Relaxed structures from a DFT study of the gas-phase protolysis Rh(C2H4)2(acac) + CH3OH → Rh(C2H4)2(CH3O) + Hacac; Hacac: acetylacetone (enol), acac: acetylacetonate

They can include metastable forms and fragments. Learned potentials proposed many of the starting structures.

The products' complex (10 C, 19 H, 3 O and 1 Rh atoms, singlet), relaxed in ωB97X-D3(BJ):
33
pbc="F F F"
Rh 0.431 1.043 -0.926
C 1.753 2.082 -2.154
H 1.888 3.128 -1.858
H 2.679 1.504 -2.221
C 0.616 1.705 -2.888
H 0.636 0.814 -3.524
H -0.131 2.453 -3.171
C 0.057 2.808 0.153
H 0.082 2.551 1.219
H 0.711 3.639 -0.127
C -1.07 2.496 -0.622
H -1.931 1.998 -0.162
H -1.309 3.085 -1.513
C -1.641 -1.5 -0.601
H -0.784 -1.75 -1.248
H -2.332 -2.348 -0.51
H -2.146 -0.638 -1.062
C -1.066 -1.086 0.717
O -0.387 -0.025 0.788
C -1.27 -1.885 1.89
H -1.877 -2.786 1.824
C -0.69 -1.551 3.092
C -0.845 -2.359 4.341
H -1.277 -1.728 5.133
H -1.486 -3.235 4.178
H 0.147 -2.688 4.686
O 0.066 -0.478 3.244
C 2.234 -1.039 -2.226
H 2.279 -2.139 -2.358
H 2.075 -0.61 -3.239
H 3.243 -0.716 -1.895
O 1.239 -0.715 -1.31
H 0.106 -0.031 2.352
